Relaxed structures from a DFT study of MeOH adsorbed on Si(100)-(2×1), with one F on each dimer atom

They can include metastable forms and reference structures, such as a clean host or a free molecule. Learned potentials proposed many of the starting structures, and made any amorphous part.

A slab (CF8H20OSi56), relaxed in r2SCAN+rVV10 with the first 32 atoms held:
86
Lattice="10.8715 0 0 0 10.8715 0 0 0 27" pbc="T T F"
H 0.805 0.805 5.004
H 6.24 0.804 5
H 1.912 1.912 5.004
H 7.35 1.914 5
H 3.523 3.523 5.004
H 8.957 3.522 5
H 4.63 4.63 5.004
H 10.068 4.632 5
H 0.804 6.24 5
H 6.241 6.241 5.004
H 7.348 7.348 5.004
H 1.914 7.35 5
H 3.522 8.957 5
H 8.959 8.959 5.004
H 4.632 10.068 5
H 10.066 10.066 5.004
Si 0 0 5.927
Si 5.436 0 5.927
Si 2.718 2.718 5.927
Si 8.154 2.718 5.927
Si 0 5.436 5.927
Si 5.436 5.436 5.927
Si 2.718 8.154 5.927
Si 8.154 8.154 5.927
Si 4.077 1.359 7.286
Si 9.513 1.359 7.286
Si 1.359 4.077 7.286
Si 6.795 4.077 7.286
Si 4.077 6.795 7.286
Si 9.513 6.795 7.286
Si 1.359 9.513 7.286
Si 6.795 9.513 7.286
Si 8.133 0.025 8.642
Si 5.456 2.7 8.643
Si 10.847 2.739 8.642
Si 8.172 5.416 8.643
Si 2.703 5.455 8.643
Si 0.023 8.134 8.642
Si 5.417 8.169 8.643
Si 2.738 10.849 8.642
Si 1.355 1.358 9.923
Si 4.083 4.08 9.936
Si 6.792 6.789 9.936
Si 9.514 9.517 9.922
Si 6.796 1.366 10.071
Si 9.506 4.076 10.071
Si 1.365 6.794 10.068
Si 4.078 9.507 10.068
Si 2.711 2.719 11.244
Si 8.154 8.161 11.244
Si 5.447 5.425 11.28
Si 0.002 10.87 11.254
Si 5.434 0.002 11.451
Si 8.144 2.728 11.477
Si 10.87 5.438 11.451
Si 2.728 8.144 11.469
Si 9.569 1.304 12.723
Si 4.018 1.42 12.704
Si 1.41 4.021 12.716
Si 4.144 6.728 12.748
Si 9.452 6.855 12.705
Si 6.851 9.462 12.715
Si 1.307 9.565 12.724
Si 6.738 4.134 12.781
Si 2.221 0.505 13.915
Si 0.506 2.213 13.92
Si 3.21 4.915 13.938
Si 5.957 7.663 13.937
Si 10.368 8.651 13.915
Si 8.659 10.366 13.92
Si 4.916 3.2 13.956
Si 7.672 5.956 13.957
F 2.613 0.123 15.423
F 0.124 2.6 15.43
F 5.272 2.628 15.412
F 2.733 5.345 15.416
F 8.244 5.599 15.412
F 5.527 8.14 15.415
F 10.75 8.259 15.424
F 8.272 10.748 15.43
O 5.508 5.367 15.946
H 4.849 6.027 16.189
H 6.776 4.085 16.899
C 6.039 4.833 17.17
H 5.248 4.362 17.756
H 6.524 5.62 17.75

A slab (CF8H20OSi56), relaxed in r2SCAN+rVV10 with the first 32 atoms held:
86
Lattice="10.8715 0 0 0 10.8715 0 0 0 27" pbc="T T F"
H 0.805 0.805 5.004
H 6.24 0.804 5
H 1.912 1.912 5.004
H 7.35 1.914 5
H 3.523 3.523 5.004
H 8.957 3.522 5
H 4.63 4.63 5.004
H 10.068 4.632 5
H 0.804 6.24 5
H 6.241 6.241 5.004
H 7.348 7.348 5.004
H 1.914 7.35 5
H 3.522 8.957 5
H 8.959 8.959 5.004
H 4.632 10.068 5
H 10.066 10.066 5.004
Si 0 0 5.927
Si 5.436 0 5.927
Si 2.718 2.718 5.927
Si 8.154 2.718 5.927
Si 0 5.436 5.927
Si 5.436 5.436 5.927
Si 2.718 8.154 5.927
Si 8.154 8.154 5.927
Si 4.077 1.359 7.286
Si 9.513 1.359 7.286
Si 1.359 4.077 7.286
Si 6.795 4.077 7.286
Si 4.077 6.795 7.286
Si 9.513 6.795 7.286
Si 1.359 9.513 7.286
Si 6.795 9.513 7.286
Si 8.133 0.021 8.639
Si 5.452 2.705 8.645
Si 10.853 2.738 8.639
Si 8.169 5.418 8.645
Si 2.701 5.454 8.645
Si 0.026 8.132 8.642
Si 5.416 8.172 8.642
Si 2.738 10.847 8.644
Si 1.361 1.362 9.925
Si 4.081 4.086 9.943
Si 6.782 6.789 9.937
Si 9.516 9.514 9.919
Si 6.791 1.36 10.063
Si 9.515 4.079 10.063
Si 1.372 6.799 10.072
Si 4.072 9.5 10.072
Si 10.868 0.007 11.247
Si 8.156 8.154 11.238
Si 2.721 2.714 11.257
Si 5.41 5.462 11.293
Si 8.151 2.722 11.449
Si 5.429 10.868 11.448
Si 0.011 5.434 11.45
Si 2.726 8.144 11.489
Si 9.565 1.313 12.716
Si 4.02 1.401 12.726
Si 1.421 4.022 12.724
Si 6.739 4.132 12.717
Si 9.457 6.844 12.704
Si 6.849 9.455 12.7
Si 1.302 9.581 12.715
Si 4.115 6.748 12.82
Si 2.204 0.508 13.934
Si 0.498 2.222 13.921
Si 4.946 3.201 13.921
Si 7.661 5.932 13.915
Si 5.972 7.659 13.937
Si 10.34 8.674 13.879
Si 8.637 10.382 13.908
Si 3.224 4.894 13.964
O 2.767 7.963 15.231
H 1.823 8.142 15.18
F 0.103 2.609 15.426
F 5.343 2.806 15.424
F 8.062 5.554 15.421
F 10.762 8.291 15.398
F 8.259 10.754 15.42
F 2.561 0.156 15.457
F 2.832 5.101 15.504
F 5.743 8.087 15.464
C 3.048 7.88 16.64
H 3.932 7.264 16.769
H 3.236 8.875 17.047
H 2.213 7.413 17.166
